Relaxed point defects in Sc2Se3 (Fddd)

Each is one defect in a periodic cell, named by the atoms that it adds and removes. Nearby atoms may have rearranged, and its site needn't be the most stable one. Unless it was free, the lattice is the bulk crystal's, which may come from another functional.

One interstitial Fe atom (FeSc24Se36, charge +2, atomic moments summing to 3.8 μB), relaxed in r2SCAN:
61
Lattice="0 -10.8794 0 0 -5.4397 11.5431 -11.5876 -5.4397 0" pbc="T T T"
Sc -2.893 -4.078 0.931
Sc -10.568 -14.953 0.978
Se -10.583 -12.262 1.005
Se -6.801 -12.213 1
Se -2.862 -12.221 0.994
Sc -6.812 -9.52 0.959
Fe -2.887 -9.51 0.96
Se -10.665 -6.763 1.001
Se -6.713 -6.829 1.001
Se -2.929 -6.818 0.993
Se -4.78 -9.528 2.805
Se -0.98 -9.508 2.842
Se -4.787 -4.09 2.846
Se -8.733 -14.959 2.909
Sc -4.869 -12.289 2.88
Sc -0.938 -12.256 2.939
Sc -8.692 -12.237 2.913
Se -8.64 -9.518 2.904
Sc -8.691 -6.802 2.854
Sc -4.852 -6.765 2.938
Sc -0.927 -6.756 2.884
Se -1.004 -4.066 2.851
Se -10.582 -17.64 4.775
Sc -10.613 -14.955 4.839
Se -10.655 -12.27 4.783
Se -2.944 -12.272 4.753
Se -6.723 -12.198 4.776
Sc -6.774 -9.517 4.843
Se -6.793 -6.84 4.775
Se -2.851 -6.762 4.758
Sc -2.892 -4.075 4.788
Sc -8.691 -17.672 6.75
Sc -4.824 -12.243 6.743
Sc -0.969 -6.797 6.746
Se -8.729 -14.981 6.773
Se -4.805 -14.939 6.753
Se -8.653 -9.491 6.771
Se -4.873 -9.546 6.767
Se -0.922 -9.49 6.767
Se -0.998 -4.099 6.767
Sc -6.772 -14.976 8.605
Sc -2.912 -14.957 8.616
Sc -10.605 -9.492 8.599
Sc -2.9 -9.516 8.615
Se -10.599 -17.676 8.661
Se -6.79 -17.677 8.661
Sc -10.625 -14.955 8.683
Se -6.732 -12.252 8.655
Se -10.651 -12.211 8.664
Se -2.933 -12.24 8.658
Sc -6.754 -9.519 8.693
Se -2.861 -6.793 8.658
Se -8.642 -14.981 10.53
Sc -4.853 -12.221 10.547
Se -8.752 -9.498 10.529
Se -4.787 -9.54 10.548
Sc -0.941 -6.826 10.546
Sc -8.692 -17.681 10.573
Se -1.015 -14.976 10.618
Se -4.819 -14.941 10.584
Se -1.009 -9.499 10.551

One interstitial Fe atom (FeSc24Se36, charge +4, atomic moments summing to 3.9 μB), relaxed in r2SCAN:
61
Lattice="0 -10.8794 0 0 -5.4397 11.5431 -11.5876 -5.4397 0" pbc="T T T"
Sc -2.891 -4.099 0.913
Sc -10.563 -14.951 0.965
Se -10.585 -12.256 0.999
Se -6.795 -12.214 0.997
Se -2.865 -12.164 0.992
Fe -2.923 -9.586 0.954
Sc -6.823 -9.52 0.959
Se -2.932 -6.858 0.996
Se -10.671 -6.765 1.002
Se -6.71 -6.828 1
Se -4.768 -9.54 2.795
Se -1.021 -9.507 2.799
Se -4.776 -4.096 2.834
Se -1.018 -4.066 2.835
Se -8.75 -14.962 2.91
Sc -4.89 -12.308 2.897
Sc -8.692 -12.239 2.911
Se -8.632 -9.515 2.909
Sc -8.688 -6.8 2.851
Sc -0.918 -6.742 2.889
Sc -0.924 -12.269 2.964
Sc -4.859 -6.762 2.952
Se -10.585 -17.633 4.783
Se -10.655 -12.27 4.782
Se -2.951 -12.27 4.752
Se -6.732 -12.202 4.792
Se -6.796 -6.842 4.78
Se -2.851 -6.764 4.759
Sc -2.898 -4.076 4.796
Sc -10.608 -14.951 4.856
Sc -6.784 -9.52 4.86
Sc -4.821 -12.238 6.743
Sc -0.967 -6.788 6.736
Sc -8.688 -17.672 6.751
Se -8.725 -14.973 6.768
Se -4.806 -14.938 6.758
Se -8.653 -9.492 6.775
Se -4.871 -9.539 6.759
Se -0.923 -9.485 6.767
Se -0.984 -4.088 6.753
Sc -6.786 -14.982 8.588
Sc -2.894 -14.953 8.597
Sc -10.602 -9.487 8.595
Sc -2.9 -9.515 8.609
Se -10.596 -17.671 8.664
Se -6.786 -17.679 8.664
Sc -10.623 -14.956 8.684
Se -6.728 -12.26 8.663
Se -10.648 -12.209 8.656
Se -2.933 -12.242 8.66
Sc -6.752 -9.513 8.691
Se -2.854 -6.786 8.66
Se -8.635 -14.969 10.53
Sc -4.858 -12.198 10.544
Se -8.748 -9.502 10.527
Sc -0.926 -6.833 10.537
Sc -8.694 -17.675 10.576
Se -1.027 -14.972 10.63
Se -4.767 -14.941 10.628
Se -4.783 -9.525 10.561
Se -1.009 -9.503 10.552

One interstitial Fe atom (FeSc24Se36, atomic moments summing to 2.2 μB), loosely relaxed in r2SCAN:
61
Lattice="0 -10.8794 0 0 -5.4397 11.5431 -11.5876 -5.4397 0" pbc="T T T"
Sc -10.549 -14.977 0.907
Sc -6.815 -9.53 0.91
Se -10.587 -12.28 0.988
Se -6.842 -12.222 0.969
Se -2.858 -12.247 1.03
Se -10.616 -6.784 0.961
Se -6.722 -6.835 0.996
Se -2.938 -6.795 1.008
Sc -2.895 -4.102 0.964
Sc -4.949 -12.369 2.847
Se -8.723 -14.961 2.89
Sc -0.848 -12.363 2.925
Sc -8.709 -12.246 2.91
Fe -2.895 -10.611 2.883
Se -8.656 -9.522 2.88
Se -4.989 -9.494 2.895
Se -0.802 -9.494 2.877
Sc -8.672 -6.804 2.859
Sc -4.826 -6.765 2.92
Sc -0.961 -6.761 2.85
Se -4.802 -4.116 2.887
Se -0.989 -4.112 2.885
Se -2.943 -12.246 4.739
Se -10.539 -17.665 4.799
Se -10.659 -12.277 4.774
Se -6.769 -12.224 4.806
Se -6.796 -6.843 4.781
Se -2.853 -6.795 4.76
Sc -2.895 -4.102 4.808
Sc -10.565 -14.975 4.863
Sc -6.835 -9.538 4.863
Sc -0.96 -6.79 6.734
Sc -8.667 -17.67 6.759
Se -8.707 -14.972 6.795
Se -4.782 -14.917 6.767
Sc -4.862 -12.226 6.765
Se -8.668 -9.487 6.798
Se -4.867 -9.541 6.761
Se -0.929 -9.491 6.763
Se -1.007 -4.093 6.768
Se -10.603 -17.67 8.642
Sc -6.748 -14.956 8.639
Se -10.642 -12.231 8.642
Sc -10.637 -9.505 8.63
Sc -2.899 -9.51 8.629
Se -6.777 -17.671 8.67
Sc -10.632 -14.956 8.678
Sc -2.896 -14.948 8.684
Se -6.738 -12.231 8.673
Se -2.933 -12.23 8.655
Sc -6.743 -9.508 8.686
Se -2.858 -6.789 8.654
Se -8.672 -14.974 10.522
Se -8.71 -9.491 10.516
Se -4.783 -9.533 10.547
Se -1.01 -9.48 10.547
Sc -0.933 -6.788 10.545
Sc -8.71 -17.671 10.554
Se -0.927 -14.983 10.555
Se -4.859 -14.932 10.55
Sc -4.829 -12.233 10.578

One interstitial Fe atom (FeSc24Se36, charge +1, atomic moments summing to 3.1 μB), relaxed in r2SCAN:
61
Lattice="0 -10.8794 0 0 -5.4397 11.5431 -11.5876 -5.4397 0" pbc="T T T"
Fe -2.886 -9.499 0.949
Sc -2.892 -4.077 0.944
Sc -10.599 -14.949 0.974
Se -10.586 -12.258 1.004
Se -6.8 -12.217 0.994
Se -2.879 -12.222 0.983
Sc -6.779 -9.524 0.966
Se -10.668 -6.759 0.993
Se -6.713 -6.834 1.002
Se -2.922 -6.806 0.989
Se -8.734 -14.962 2.9
Sc -4.866 -12.271 2.871
Sc -8.689 -12.24 2.913
Sc -0.954 -12.25 2.922
Se -8.645 -9.521 2.894
Se -4.81 -9.53 2.852
Se -0.982 -9.513 2.856
Sc -8.693 -6.803 2.857
Sc -4.842 -6.788 2.926
Sc -0.936 -6.771 2.873
Se -4.789 -4.095 2.857
Se -1.004 -4.069 2.864
Se -10.586 -17.643 4.769
Sc -10.625 -14.956 4.823
Se -10.651 -12.267 4.779
Se -2.944 -12.27 4.755
Se -6.727 -12.2 4.78
Sc -6.765 -9.513 4.825
Se -6.797 -6.83 4.769
Se -2.854 -6.765 4.756
Sc -2.896 -4.077 4.788
Sc -8.688 -17.675 6.744
Sc -4.826 -12.241 6.746
Sc -0.966 -6.794 6.741
Se -8.729 -14.984 6.771
Se -4.792 -14.931 6.761
Se -8.649 -9.491 6.774
Se -4.873 -9.546 6.768
Se -0.925 -9.488 6.773
Se -0.999 -4.101 6.764
Sc -6.762 -14.974 8.617
Sc -2.897 -14.962 8.65
Sc -10.615 -9.493 8.614
Sc -2.902 -9.52 8.621
Se -10.592 -17.67 8.654
Se -6.792 -17.678 8.662
Sc -10.62 -14.946 8.685
Se -6.73 -12.253 8.659
Se -10.654 -12.215 8.661
Se -2.93 -12.246 8.661
Sc -6.754 -9.525 8.693
Se -2.862 -6.801 8.653
Se -8.644 -14.989 10.536
Se -8.741 -9.498 10.535
Se -4.785 -9.543 10.55
Se -1.011 -9.486 10.543
Sc -8.694 -17.683 10.573
Se -0.965 -14.965 10.582
Se -4.826 -14.948 10.576
Sc -4.845 -12.231 10.56
Sc -0.954 -6.803 10.557

One interstitial Fe atom (FeSc24Se36, charge +3, atomic moments summing to 4.6 μB), relaxed in r2SCAN:
61
Lattice="0 -10.8794 0 0 -5.4397 11.5431 -11.5876 -5.4397 0" pbc="T T T"
Sc -2.894 -4.085 0.914
Sc -10.553 -14.954 0.967
Se -10.584 -12.264 1.007
Se -6.797 -12.215 0.994
Se -2.862 -12.174 0.997
Sc -6.83 -9.526 0.96
Fe -2.898 -9.532 0.956
Se -2.93 -6.867 0.993
Se -10.673 -6.762 0.996
Se -6.708 -6.838 1.008
Se -4.764 -9.527 2.789
Se -1.022 -9.501 2.799
Sc -8.697 -6.794 2.85
Se -4.775 -4.089 2.834
Se -1.018 -4.058 2.835
Se -8.745 -14.95 2.914
Sc -4.89 -12.297 2.891
Sc -8.686 -12.232 2.909
Se -8.633 -9.509 2.914
Sc -0.916 -6.734 2.893
Sc -0.92 -12.267 2.958
Sc -4.858 -6.759 2.955
Se -2.948 -12.277 4.745
Se -10.586 -17.639 4.786
Se -10.656 -12.278 4.781
Se -6.728 -12.201 4.787
Se -6.798 -6.847 4.775
Se -2.848 -6.769 4.757
Sc -2.896 -4.083 4.797
Sc -10.604 -14.959 4.857
Sc -6.779 -9.523 4.859
Sc -4.82 -12.241 6.746
Sc -8.688 -17.676 6.761
Se -8.726 -14.98 6.774
Se -4.81 -14.941 6.756
Se -8.655 -9.495 6.77
Se -4.87 -9.543 6.767
Se -0.924 -9.491 6.764
Sc -0.971 -6.794 6.751
Se -0.984 -4.094 6.759
Sc -6.782 -14.981 8.592
Sc -2.9 -14.955 8.593
Sc -10.597 -9.484 8.592
Sc -2.896 -9.515 8.61
Se -10.606 -17.673 8.663
Se -6.776 -17.673 8.667
Sc -10.627 -14.953 8.684
Se -6.736 -12.261 8.658
Se -10.643 -12.203 8.661
Se -2.931 -12.24 8.663
Sc -6.757 -9.512 8.687
Se -2.867 -6.789 8.663
Se -8.636 -14.981 10.525
Sc -4.867 -12.204 10.532
Se -8.751 -9.502 10.526
Sc -0.93 -6.835 10.53
Sc -8.694 -17.681 10.569
Se -1.031 -14.973 10.634
Se -4.771 -14.943 10.626
Se -4.784 -9.534 10.554
Se -1.01 -9.503 10.556
